Relaxed structures from a DFT study of interstitial O in amorphous In-Ga-Zn oxide (In:Ga:Zn = 1:4:1)

They can include metastable forms and reference structures, such as a clean host or a free molecule. Learned potentials proposed many of the starting structures, and made any amorphous part.

A periodic cell (Ga48In12O103Zn12), relaxed in r2SCAN:
175
Lattice="12.8583 0 0 0 12.8583 0 0 0 12.8583" pbc="T T T"
Ga 1.743 9.249 0.02
O 0.779 7.455 0.059
O 2.634 10.967 0.074
Ga 11.894 8.177 0.172
Ga 6.193 10.2 0.241
Ga 9.687 2.422 0.297
In 1.683 12.848 0.303
Ga 6.505 6.687 0.38
Ga 3.394 5.132 0.61
O 5.973 1.162 0.718
O 11.042 6.457 0.678
O 7.465 11.503 0.694
O 8.171 5.851 0.759
O 11.19 1.563 0.904
O 6.692 8.503 0.934
Zn 11.642 12.391 0.864
O 4.117 3.43 1.025
O 1.469 2.093 1.253
Ga 5.011 12.433 1.311
Zn 7.042 4.288 1.532
Ga 9.026 11.388 1.68
O 3.403 0.399 1.779
O 8.601 2.843 1.752
O 2.046 8.89 1.824
O 5.129 10.587 1.753
O 0.48 12.167 1.869
Ga 3.115 2.275 2.046
In 12.522 2.739 2.003
O 5.907 5.949 1.995
O 11.769 8.779 2.028
Zn 7.055 1.507 2.379
O 2.98 5.753 2.356
Ga 11.305 5.984 2.416
Zn 3.613 9.697 2.429
O 11.043 4.174 2.621
O 8.831 9.716 2.612
O 10.589 11.957 2.569
Ga 0.594 8.206 2.678
O 0.198 6.389 2.879
In 6.828 8.784 2.995
O 8.231 12.802 3.043
O 6.437 3.17 3.089
Ga 4.578 6.438 3.132
O 5.626 0.025 3.218
Ga 9.39 3.536 3.246
Ga 10.345 8.868 3.221
O 10.111 7.019 3.432
Ga 0.312 0.002 3.498
O 4.664 8.277 3.523
O 11.91 1.355 3.616
O 0.928 3.69 3.638
Ga 1.606 5.402 3.613
Ga 10.021 0.456 3.721
O 3.675 2.458 3.828
In 3.726 0.062 4.065
Ga 6.953 11.976 4.131
O 3.393 10.731 4.192
Ga 5.187 3.534 4.298
O 1.781 0.592 4.416
O 8.55 4.63 4.398
O 0.674 8.815 4.357
O 9.601 2.141 4.458
Ga 8.748 6.394 4.53
O 7.257 7.47 4.545
O 6.347 10.255 4.465
O 4.676 5.28 4.557
Zn 1.541 10.462 4.726
Zn 1.789 2.515 4.9
O 12.8 11.665 4.887
Zn 11.706 2.587 5.138
O 10.606 9.334 5.07
Ga 4.673 9.578 5.126
O 2.156 6.263 5.154
O 9.955 12.349 5.349
Ga 11.192 11.007 5.488
O 7.224 12.501 5.899
O 4.495 0.512 5.987
O 11.017 4.137 5.957
Zn 9.225 3.306 6.117
O 5.464 3.153 6.165
O 9.159 7.022 6.243
In 1.109 7.839 6.151
O 12.071 7.001 6.334
In 3.901 6.105 6.37
O 4.489 8.189 6.401
O 12.693 1.698 6.489
Ga 10.612 8.059 6.535
O 1.574 9.911 6.582
O 2.375 2.718 6.677
Ga 4.034 2.074 6.817
In 7.219 7.548 6.797
O 4.551 10.731 6.755
Ga 5.639 12.224 6.843
Ga 8.852 12.745 6.828
In 0.359 12.669 6.949
Ga 11.74 5.31 7.129
O 5.898 5.956 7.073
O 8.225 4.357 7.332
O 11.721 11.257 7.258
O 9.265 1.555 7.446
Ga 6.426 4.201 7.366
Ga 2.81 10.787 7.56
O 0.563 4.856 7.667
O 2.225 12.493 7.732
O 2.031 7.264 7.91
O 6.612 9.206 7.904
O 8.994 11.332 8.017
In 0.622 2.805 8.117
O 3.603 4.954 8.135
Ga 4.812 8.831 8.209
O 10.563 8.769 8.228
O 10.639 5.937 8.463
Ga 10.608 10.577 8.547
O 6.324 12.481 8.504
O 4.4 1.978 8.609
Ga 1.922 5.511 8.742
O 7.755 6.659 8.839
Ga 9.006 5.203 8.912
O 3.242 9.602 8.887
Ga 9.982 2.209 9.019
O 11.512 3.203 8.973
O 0.451 0.899 9.181
O 5.955 4.085 9.239
Zn 5.897 6.023 9.327
In 7.371 10.7 9.3
Ga 4.012 3.619 9.434
O 4.653 7.433 9.453
Ga 5.274 0.681 9.608
O 2.002 3.613 9.623
Ga 1.962 8.293 9.575
Ga 2.063 0.087 9.718
O 8.869 3.512 9.775
O 3.861 12.433 9.789
In 11.362 7.432 9.862
O 0.209 8.826 9.879
O 1.542 11.238 10.244
O 10.578 0.971 10.335
O 2.108 6.503 10.327
O 5.476 10.078 10.299
O 11.035 10.985 10.265
Ga 8.02 7.494 10.512
O 8.386 9.256 10.458
Zn 7.255 3.307 10.741
Ga 12.405 1.123 10.843
Zn 11.578 4.014 10.797
O 12.3 5.795 10.82
O 9.356 6.229 10.8
O 7.97 12.054 10.805
Ga 12.793 10.623 10.893
O 6.161 1.492 10.976
In 3.616 10.859 11.1
O 3.929 3.277 11.266
Ga 4.498 7.637 11.286
O 2.22 1.095 11.406
O 6.511 6.806 11.351
O 2.928 8.777 11.396
Ga 9.607 12.67 11.394
O 0.044 2.748 11.516
Ga 1.935 2.998 11.455
O 5.696 9.247 11.491
Zn 9.78 9.956 11.586
Ga 0.983 6.078 11.738
O 10.722 8.336 11.66
O 12.656 12.535 11.952
Ga 6.965 0.124 12.179
O 10.222 3.928 12.273
O 5.309 11.845 12.319
O 8.658 1.101 12.394
Ga 5.22 2.64 12.485
O 6.624 3.795 12.479
O 1.845 4.643 12.55
Ga 9.646 5.662 12.56
O -0.001 9.861 12.574
O 4.375 6.505 12.724
O 10.046 11.453 12.814

A periodic cell (Ga48In12O103Zn12), relaxed in HSE06:
175
Lattice="12.8583 0 0 0 12.8583 0 0 0 12.8583" pbc="T T T"
Ga 1.743 9.259 0.012
O 0.779 7.453 0.051
O 2.618 10.983 0.052
Ga 11.899 8.168 0.164
Ga 9.687 2.43 0.304
Ga 6.186 10.207 0.26
In 1.667 12.853 0.305
Ga 6.515 6.708 0.385
Ga 3.399 5.136 0.604
O 5.965 1.163 0.714
O 11.031 6.463 0.684
O 7.465 11.502 0.699
O 8.168 5.858 0.75
O 11.192 1.589 0.914
Zn 11.633 12.417 0.862
O 4.102 3.425 1.01
O 6.69 8.515 0.964
O 1.456 2.094 1.271
Ga 4.996 12.441 1.302
Zn 7.039 4.291 1.519
O 5.104 10.603 1.742
Ga 9.024 11.384 1.676
O 3.398 0.405 1.772
O 8.608 2.856 1.758
O 2.049 8.893 1.807
O 0.468 12.185 1.87
Ga 3.108 2.274 2.043
In 12.524 2.733 2.035
O 5.899 5.95 1.978
O 11.777 8.77 2.026
Zn 7.046 1.513 2.377
O 2.987 5.755 2.351
Ga 11.315 5.989 2.415
Zn 3.616 9.687 2.445
O 11.054 4.181 2.62
O 8.845 9.715 2.616
O 10.569 11.978 2.561
Ga 0.605 8.205 2.665
O 0.208 6.39 2.869
In 6.844 8.784 3.014
O 6.444 3.178 3.094
Ga 4.583 6.439 3.123
O 8.217 12.805 3.057
O 5.613 0.024 3.219
Ga 9.407 3.54 3.245
Ga 10.358 8.867 3.22
O 10.123 7.023 3.437
Ga 0.311 0.004 3.504
O 4.677 8.273 3.524
O 11.909 1.35 3.629
O 0.942 3.696 3.637
Ga 1.612 5.403 3.607
Ga 10.003 0.455 3.726
O 3.683 2.468 3.817
In 3.726 0.056 4.063
Ga 6.939 11.984 4.135
O 3.388 10.729 4.199
Ga 5.187 3.539 4.292
O 0.71 8.793 4.346
O 1.796 0.6 4.378
O 8.58 4.642 4.398
O 9.609 2.145 4.456
O 4.684 5.287 4.548
Ga 8.761 6.405 4.535
O 6.339 10.26 4.452
O 7.276 7.479 4.555
Zn 1.533 10.455 4.742
Zn 1.808 2.512 4.893
O 12.808 11.675 4.9
O 10.637 9.341 5.065
Ga 4.671 9.578 5.124
Zn 11.676 2.547 5.178
O 2.163 6.247 5.156
O 9.947 12.345 5.352
Ga 11.199 11.02 5.489
O 7.215 12.488 5.907
O 4.497 0.513 5.982
O 11.02 4.125 5.981
Zn 9.212 3.338 6.109
In 1.119 7.821 6.14
O 5.459 3.17 6.161
O 9.168 7.046 6.242
O 12.08 6.998 6.339
In 3.914 6.102 6.355
O 4.461 8.19 6.394
O 12.706 1.684 6.508
Ga 10.631 8.066 6.53
O 1.568 9.882 6.587
O 2.378 2.7 6.678
O 4.541 10.729 6.744
Ga 4.042 2.076 6.81
In 7.24 7.544 6.818
Ga 5.627 12.216 6.844
Ga 8.845 12.736 6.834
In 0.34 12.67 7.005
Ga 11.743 5.311 7.135
O 5.902 5.976 7.07
O 8.209 4.361 7.341
O 11.704 11.268 7.26
Ga 6.412 4.22 7.37
O 9.264 1.539 7.454
Ga 2.803 10.764 7.553
O 0.558 4.85 7.683
O 2.207 12.461 7.742
O 2.024 7.262 7.905
O 6.595 9.19 7.91
O 8.98 11.322 8.023
In 0.624 2.806 8.121
O 3.604 4.95 8.113
Ga 4.799 8.8 8.197
O 10.582 8.768 8.221
O 10.643 5.936 8.47
Ga 10.596 10.571 8.544
O 6.297 12.453 8.51
O 4.426 1.98 8.594
Ga 1.933 5.514 8.726
O 7.762 6.655 8.848
Ga 9.011 5.2 8.916
O 3.248 9.591 8.882
Ga 9.984 2.203 9.018
O 11.516 3.186 8.979
O 0.454 0.896 9.18
O 5.945 4.098 9.235
In 7.357 10.694 9.31
Ga 4.012 3.612 9.42
Zn 5.913 6.031 9.359
O 4.654 7.43 9.466
Ga 5.268 0.677 9.607
O 2.015 3.607 9.608
Ga 1.962 8.288 9.566
Ga 2.053 0.075 9.732
O 8.868 3.508 9.764
O 3.849 12.447 9.812
In 11.374 7.429 9.863
O 0.213 8.814 9.874
O 1.537 11.228 10.242
O 10.575 0.966 10.339
O 2.1 6.503 10.311
O 5.477 10.071 10.339
O 11.048 10.972 10.251
O 8.386 9.258 10.45
Ga 8.033 7.497 10.515
Zn 7.249 3.287 10.729
Ga 12.404 1.123 10.842
Zn 11.582 4.017 10.8
O 12.299 5.802 10.828
O 9.355 6.23 10.804
O 7.966 12.055 10.807
Ga 12.795 10.602 10.882
O 6.162 1.482 10.97
In 3.613 10.865 11.101
O 3.931 3.249 11.248
Ga 4.494 7.654 11.292
O 2.196 1.092 11.411
Ga 1.939 2.996 11.439
O 6.523 6.829 11.36
O 2.926 8.785 11.394
Ga 9.591 12.685 11.404
O 0.052 2.749 11.493
O 5.682 9.261 11.511
Zn 9.797 9.96 11.568
Ga 0.989 6.08 11.729
O 10.732 8.334 11.651
O 12.654 12.543 11.953
Ga 6.958 0.123 12.181
O 10.211 3.931 12.27
O 5.313 11.849 12.323
O 8.653 1.111 12.4
Ga 5.216 2.64 12.481
O 6.621 3.785 12.469
O 1.863 4.647 12.526
Ga 9.645 5.663 12.56
O 0 9.85 12.561
O 4.376 6.505 12.711
O 10.037 11.461 12.805

A periodic cell (Ga48In12O103Zn12, charge -1, net moment 1 μB), relaxed in r2SCAN:
175
Lattice="12.8583 0 0 0 12.8583 0 0 0 12.8583" pbc="T T T"
O 2.672 10.945 0.034
O 0.755 7.432 0.087
Ga 11.883 8.173 0.165
Ga 9.679 2.424 0.309
Ga 6.193 10.156 0.253
In 1.706 12.804 0.285
Ga 6.513 6.72 0.396
Ga 3.389 5.125 0.611
O 5.989 1.182 0.732
O 11.018 6.463 0.682
O 7.482 11.469 0.681
O 8.163 5.84 0.768
O 11.179 1.569 0.928
Zn 11.658 12.394 0.864
O 4.115 3.422 1.023
O 6.796 8.501 0.989
O 1.467 2.071 1.275
Ga 5.033 12.437 1.293
Zn 7.023 4.294 1.531
Ga 9.035 11.383 1.677
O 3.417 0.387 1.782
O 8.59 2.849 1.76
O 2.063 8.897 1.801
O 5.153 10.602 1.772
O 0.504 12.145 1.868
Ga 3.122 2.262 2.04
In 12.529 2.741 2.008
O 5.891 5.95 1.991
O 11.775 8.776 2.022
Zn 7.046 1.522 2.396
O 2.983 5.749 2.362
Ga 11.308 5.983 2.411
Zn 3.638 9.692 2.424
O 11.045 4.174 2.617
Ga 0.612 8.193 2.64
O 10.605 11.959 2.561
O 8.858 9.735 2.653
O 0.201 6.381 2.871
In 6.85 8.796 3.025
O 8.243 12.803 3.034
O 6.425 3.188 3.106
Ga 4.58 6.443 3.147
O 5.642 0.04 3.222
Ga 9.398 3.53 3.245
Ga 10.366 8.867 3.231
O 10.125 7.017 3.439
O 4.672 8.282 3.535
Ga 0.328 12.857 3.486
O 11.928 1.351 3.619
O 0.924 3.698 3.646
Ga 1.612 5.406 3.617
Ga 10.035 0.453 3.711
O 3.67 2.467 3.825
In 3.737 0.054 4.059
Ga 6.965 11.981 4.125
O 3.414 10.729 4.201
Ga 5.173 3.557 4.314
O 0.672 8.805 4.323
O 1.788 0.584 4.428
O 8.56 4.619 4.403
O 9.613 2.134 4.453
Ga 8.761 6.383 4.527
O 7.26 7.437 4.53
O 6.362 10.265 4.481
O 4.661 5.3 4.587
Zn 1.553 10.446 4.685
Zn 1.811 2.521 4.878
O 12.808 11.651 4.865
O 2.155 6.282 5.148
O 10.615 9.327 5.082
Zn 11.703 2.563 5.156
Ga 4.696 9.588 5.164
O 9.973 12.352 5.344
Ga 11.203 11.003 5.486
O 11.012 4.131 5.949
O 7.237 12.52 5.885
O 4.493 0.523 5.977
Zn 9.218 3.315 6.117
In 1.09 7.846 6.136
O 5.451 3.147 6.173
O 9.156 6.999 6.242
In 3.885 6.185 6.414
O 12.058 7.003 6.354
O 4.56 8.227 6.449
O 12.638 1.652 6.523
Ga 10.589 8.054 6.549
O 1.579 9.913 6.544
O 2.345 2.672 6.675
Ga 4.02 2.071 6.828
In 7.194 7.529 6.764
O 4.575 10.757 6.791
Ga 5.652 12.261 6.848
Ga 8.861 12.772 6.812
In 0.403 12.642 6.917
Ga 11.728 5.3 7.129
O 5.883 5.945 7.083
O 11.761 11.228 7.246
O 8.203 4.351 7.335
O 9.276 1.578 7.435
Ga 6.401 4.198 7.38
O 0.548 4.816 7.641
Ga 2.811 10.757 7.563
O 2.243 12.472 7.745
O 6.739 9.219 7.81
O 2.036 7.219 7.866
O 9.043 11.374 8.007
In 0.608 2.767 8.123
O 3.593 4.93 8.124
O 10.517 8.771 8.237
Ga 4.93 8.971 8.332
O 10.625 5.924 8.463
Ga 10.636 10.58 8.537
O 6.383 12.605 8.466
O 4.389 1.981 8.616
Ga 1.902 5.472 8.712
Ga 8.983 5.202 8.912
O 7.739 6.653 8.851
O 3.18 9.549 8.859
Ga 9.983 2.208 9.022
O 11.508 3.205 8.977
O 0.464 0.882 9.2
O 5.943 4.102 9.254
Zn 5.87 6.047 9.335
In 7.428 10.737 9.258
Ga 4.002 3.617 9.442
O 4.662 7.475 9.478
Ga 5.271 0.677 9.614
O 1.989 3.589 9.618
Ga 1.942 8.257 9.559
Ga 2.066 0.051 9.751
O 8.865 3.511 9.776
O 0.169 8.797 9.825
O 5.45 10.267 9.789
O 3.857 12.445 9.85
In 11.335 7.418 9.867
O 10.589 0.979 10.341
O 2.043 6.451 10.287
O 11.043 10.977 10.259
O 1.538 11.212 10.251
Ga 8.011 7.51 10.511
O 8.329 9.282 10.514
Zn 7.246 3.307 10.737
Zn 11.565 4.006 10.803
O 9.346 6.237 10.803
O 7.995 12.082 10.785
Ga 12.421 1.116 10.856
O 12.257 5.794 10.861
Ga 12.8 10.571 10.856
O 6.162 1.509 10.977
In 3.747 10.759 11.085
O 3.919 3.279 11.272
Ga 4.468 7.676 11.324
O 2.778 8.706 11.335
O 2.201 1.101 11.424
O 6.511 6.877 11.38
Ga 9.621 12.681 11.402
O 0.032 2.752 11.526
Ga 1.926 2.996 11.458
Zn 9.767 9.967 11.587
Ga 0.965 6.071 11.742
O 10.706 8.344 11.66
O 5.266 9.304 11.772
O 12.658 12.54 11.972
Ga 6.972 0.121 12.173
O 10.206 3.926 12.277
O 5.349 11.896 12.312
O 8.662 1.098 12.409
Ga 5.224 2.637 12.481
O 6.62 3.803 12.476
O 1.83 4.635 12.56
Ga 9.631 5.661 12.559
O 12.852 9.846 12.554
O 4.358 6.48 12.715
Ga 1.745 9.253 12.848
O 10.06 11.457 12.813

A periodic cell (Ga48In12O103Zn12, charge -1, net moment 1 μB), relaxed in HSE06:
175
Lattice="12.8583 0 0 0 12.8583 0 0 0 12.8583" pbc="T T T"
O 2.655 10.96 0.02
O 0.759 7.423 0.076
Ga 11.893 8.16 0.155
Ga 9.673 2.441 0.322
Ga 6.173 10.164 0.27
In 1.681 12.807 0.289
Ga 6.519 6.741 0.401
Ga 3.396 5.13 0.605
O 5.979 1.185 0.732
O 11.007 6.47 0.685
O 7.475 11.47 0.683
O 8.158 5.852 0.757
Zn 11.647 12.425 0.869
O 11.166 1.603 0.959
O 4.1 3.419 1.011
O 6.78 8.516 1.015
O 1.452 2.078 1.296
Ga 5.013 12.448 1.288
Zn 7.017 4.301 1.522
Ga 9.026 11.379 1.669
O 3.408 0.396 1.78
O 8.588 2.871 1.768
O 2.065 8.898 1.787
O 5.126 10.624 1.766
O 0.493 12.157 1.88
Ga 3.112 2.264 2.039
In 12.529 2.737 2.046
O 5.888 5.959 1.983
O 11.782 8.771 2.014
Zn 7.032 1.532 2.398
O 2.992 5.75 2.357
Ga 11.317 5.99 2.408
Zn 3.636 9.686 2.442
O 10.581 11.974 2.55
O 11.053 4.185 2.618
Ga 0.619 8.198 2.631
O 8.866 9.732 2.648
O 0.209 6.387 2.86
In 6.859 8.796 3.04
O 8.228 12.807 3.044
O 6.426 3.2 3.113
Ga 4.584 6.446 3.143
O 5.627 0.045 3.228
Ga 9.412 3.537 3.246
Ga 10.374 8.868 3.22
O 10.135 7.022 3.438
Ga 0.331 0.003 3.5
O 4.682 8.282 3.537
O 11.925 1.344 3.637
Ga 1.617 5.41 3.609
Ga 10.017 0.451 3.711
O 0.932 3.708 3.651
O 3.673 2.485 3.816
In 3.735 0.05 4.059
Ga 6.951 11.991 4.128
O 3.409 10.729 4.213
Ga 5.168 3.566 4.311
O 0.699 8.789 4.317
O 1.804 0.597 4.395
O 9.615 2.136 4.448
O 8.583 4.632 4.401
Ga 8.772 6.394 4.527
O 7.28 7.452 4.541
O 6.355 10.271 4.467
O 4.669 5.312 4.585
Zn 1.545 10.441 4.709
Zn 1.828 2.523 4.875
O 12.82 11.665 4.886
O 2.164 6.271 5.144
O 10.642 9.333 5.07
Zn 11.672 2.523 5.197
Ga 4.696 9.591 5.164
O 9.967 12.348 5.343
Ga 11.21 11.014 5.48
O 7.23 12.509 5.892
O 4.494 0.526 5.974
O 11.01 4.115 5.97
Zn 9.201 3.337 6.11
In 1.1 7.825 6.125
O 5.442 3.162 6.172
O 9.166 7.017 6.237
In 3.893 6.191 6.407
O 12.069 6.994 6.353
O 4.539 8.233 6.445
O 12.647 1.639 6.547
Ga 10.61 8.057 6.533
O 1.575 9.877 6.553
O 2.344 2.657 6.68
Ga 4.023 2.074 6.824
In 7.215 7.526 6.779
O 4.568 10.758 6.784
Ga 5.642 12.26 6.848
Ga 8.855 12.763 6.813
In 0.376 12.641 6.985
Ga 11.73 5.295 7.13
O 5.886 5.967 7.084
O 11.742 11.231 7.244
O 8.183 4.351 7.339
O 9.276 1.562 7.441
Ga 6.382 4.216 7.382
Ga 2.805 10.737 7.555
O 0.54 4.806 7.657
O 2.051 7.202 7.849
O 6.728 9.203 7.817
O 2.222 12.438 7.755
O 9.032 11.364 8.008
In 0.609 2.765 8.133
O 3.601 4.92 8.105
O 10.542 8.76 8.221
Ga 4.923 8.947 8.32
O 10.626 5.913 8.465
Ga 10.623 10.565 8.527
O 6.361 12.582 8.473
O 4.411 1.979 8.606
Ga 1.916 5.461 8.695
Ga 8.982 5.195 8.907
O 7.747 6.647 8.858
O 3.187 9.536 8.851
Ga 9.983 2.2 9.023
O 11.51 3.184 8.985
O 0.466 0.875 9.204
O 5.935 4.114 9.252
In 7.425 10.738 9.265
Ga 4.005 3.607 9.432
Zn 5.882 6.056 9.354
O 4.666 7.477 9.492
Ga 1.97 8.233 9.546
Ga 5.261 0.669 9.617
O 2.003 3.58 9.604
Ga 2.054 0.034 9.774
O 8.86 3.506 9.764
O 0.188 8.754 9.801
O 5.447 10.269 9.79
In 11.337 7.399 9.863
O 3.846 12.445 9.867
O 11.079 10.948 10.234
O 10.583 0.97 10.346
O 2.041 6.44 10.268
O 1.528 11.197 10.253
Ga 8.025 7.518 10.509
O 8.358 9.285 10.482
Zn 7.235 3.29 10.726
Zn 11.567 4.007 10.808
O 9.351 6.246 10.805
Ga 12.814 10.474 10.801
O 7.99 12.086 10.791
Ga 12.419 1.116 10.861
O 12.261 5.796 10.862
O 6.158 1.498 10.974
In 3.748 10.766 11.102
O 3.922 3.255 11.256
Ga 4.482 7.699 11.336
O 2.784 8.707 11.333
O 2.19 1.097 11.43
Ga 1.931 2.992 11.444
O 6.526 6.911 11.388
Ga 9.599 12.705 11.422
O 0.042 2.757 11.503
O 10.731 8.345 11.641
Zn 9.799 9.976 11.562
Ga 0.975 6.069 11.729
O 5.27 9.327 11.767
O 12.656 12.581 12.007
Ga 6.961 0.122 12.178
O 10.19 3.932 12.272
O 5.343 11.907 12.317
O 8.65 1.116 12.419
Ga 5.219 2.638 12.479
O 6.615 3.795 12.469
O 1.852 4.639 12.537
O 0.002 9.829 12.526
Ga 9.627 5.666 12.559
O 4.369 6.478 12.702
Ga 1.749 9.26 12.842
O 10.048 11.467 12.801

A periodic cell (Ga48In12O103Zn12, charge -2), relaxed in r2SCAN:
175
Lattice="12.8583 0 0 0 12.8583 0 0 0 12.8583" pbc="T T T"
O 0.73 7.412 0.028
O 2.607 10.912 0.048
Ga 9.667 2.445 0.221
Ga 11.857 8.201 0.188
Ga 6.168 10.183 0.174
In 1.688 12.8 0.246
Ga 6.671 6.862 0.476
O 5.989 1.227 0.643
Ga 3.374 5.138 0.567
O 7.484 11.509 0.567
O 8.234 5.871 0.738
O 11.065 6.452 0.653
O 11.152 1.561 0.836
Zn 11.577 12.366 0.806
O 4.094 3.418 0.96
O 6.743 8.61 1.067
O 1.477 2.05 1.201
Ga 5.088 12.468 1.288
Zn 7.028 4.335 1.389
O 9.601 9.371 1.507
O 8.62 2.995 1.648
Ga 9.009 11.128 1.628
O 3.428 0.372 1.722
O 2.2 8.73 1.705
O 5.151 10.601 1.758
O 0.442 12.142 1.78
In 12.524 2.703 1.926
O 5.908 5.985 1.921
Ga 3.128 2.236 1.999
O 12.078 8.638 2.053
Zn 7.047 1.64 2.297
O 2.992 5.698 2.365
Ga 11.368 5.986 2.387
Zn 3.576 9.771 2.359
O 10.506 11.939 2.499
O 11.097 4.176 2.561
Ga 0.834 8.012 2.65
O 0.281 6.246 2.871
O 8.264 0.402 3.038
O 6.422 3.284 2.989
Ga 10.486 8.861 2.978
O 5.689 0.009 3.129
Ga 4.598 6.463 3.072
In 6.64 9.093 3.129
Ga 9.404 3.62 3.17
O 8.035 10.602 3.242
O 10.191 7.039 3.402
Ga 0.349 12.826 3.415
O 11.943 1.317 3.522
O 4.617 8.303 3.533
Ga 10.029 0.544 3.584
O 0.921 3.561 3.65
Ga 1.646 5.25 3.64
O 3.697 2.434 3.775
Ga 7.16 12.038 3.989
In 3.793 12.819 3.992
O 3.259 10.696 4.145
Ga 5.183 3.525 4.227
O 1.838 0.521 4.317
O 8.569 4.74 4.31
O 1.058 8.622 4.326
O 9.753 2.287 4.411
Ga 8.726 6.518 4.413
O 4.726 5.286 4.491
O 7.247 7.619 4.525
Zn 1.462 10.413 4.796
O 12.804 11.635 4.797
Zn 1.806 2.39 4.913
O 10.676 9.342 4.883
O 5.961 10.53 4.918
Zn 11.765 2.632 5.021
O 2.123 6.044 5.232
Ga 4.416 9.523 5.174
Ga 11.146 11.048 5.337
O 10.021 12.464 5.255
O 7.303 12.568 5.8
O 4.545 0.308 5.919
O 11.098 4.164 5.927
Zn 9.294 3.388 6.032
O 5.489 3.092 6.088
O 9.168 7.063 6.164
In 1.178 7.749 6.189
O 12.816 1.71 6.349
In 3.916 5.953 6.319
O 12.097 7.008 6.311
O 4.358 8.051 6.367
Ga 10.643 8.092 6.39
Ga 5.711 11.814 6.528
O 2.506 2.659 6.645
Ga 4.127 1.881 6.73
O 1.468 9.866 6.671
Ga 8.884 12.784 6.72
In 7.232 7.535 6.775
O 4.333 10.544 6.887
In 0.347 12.662 6.914
O 5.93 5.898 7
Ga 11.768 5.321 7.127
O 11.7 11.27 7.125
Ga 6.476 4.129 7.287
O 8.265 4.363 7.282
O 9.293 1.577 7.379
O 0.597 4.843 7.649
Ga 2.666 10.731 7.735
O 2.215 12.489 7.717
O 6.54 9.169 7.918
O 9.04 11.332 7.895
In 0.669 2.775 8.043
O 2.066 7.228 7.958
Ga 4.704 8.776 8.095
O 10.56 8.768 8.105
O 3.665 4.936 8.163
O 6.239 12.207 8.318
O 10.631 5.935 8.44
Ga 10.65 10.565 8.448
O 4.454 1.851 8.534
Ga 1.956 5.459 8.744
O 7.695 6.637 8.825
Ga 10.014 2.22 8.933
O 11.551 3.199 8.885
Ga 8.993 5.21 8.908
O 3.264 9.548 9.013
O 0.458 0.873 9.117
O 5.983 4.021 9.148
Zn 5.774 5.96 9.162
In 7.463 10.681 9.169
Ga 4.05 3.492 9.356
Ga 5.323 0.496 9.467
O 4.707 7.456 9.467
O 2.034 3.529 9.552
Ga 2.086 0.041 9.704
O 8.896 3.498 9.72
Ga 1.964 8.21 9.657
In 11.364 7.438 9.816
O 0.201 8.78 9.83
O 3.884 12.293 9.793
O 1.523 11.189 10.147
O 10.592 0.955 10.223
O 11.057 10.933 10.164
O 2.07 6.397 10.33
O 8.362 9.275 10.427
Ga 7.972 7.503 10.48
Zn 7.279 3.165 10.659
Zn 11.588 3.984 10.723
O 7.923 12.091 10.66
Ga 12.407 1.083 10.774
O 6.152 1.42 10.825
O 12.258 5.773 10.793
O 9.306 6.228 10.756
Ga 12.785 10.594 10.838
In 3.695 10.73 11.137
O 3.931 3.237 11.194
O 2.236 1.062 11.348
Ga 4.603 7.72 11.335
Ga 9.554 12.718 11.283
O 0.05 2.712 11.442
Ga 1.943 2.966 11.404
O 2.818 8.685 11.375
O 6.517 6.988 11.476
O 5.367 9.452 11.507
O 10.723 8.312 11.611
Zn 9.79 9.942 11.627
Ga 0.936 6.026 11.738
O 12.679 12.515 11.889
Ga 6.949 0.126 12.112
O 8.608 1.214 12.205
O 10.249 3.942 12.2
O 5.288 11.927 12.3
Ga 5.212 2.648 12.423
O 6.629 3.781 12.356
O 1.811 4.58 12.535
Ga 9.69 5.678 12.509
O 12.839 9.845 12.526
O 10.043 11.56 12.641
O 4.264 6.52 12.681
Ga 1.71 9.178 12.831
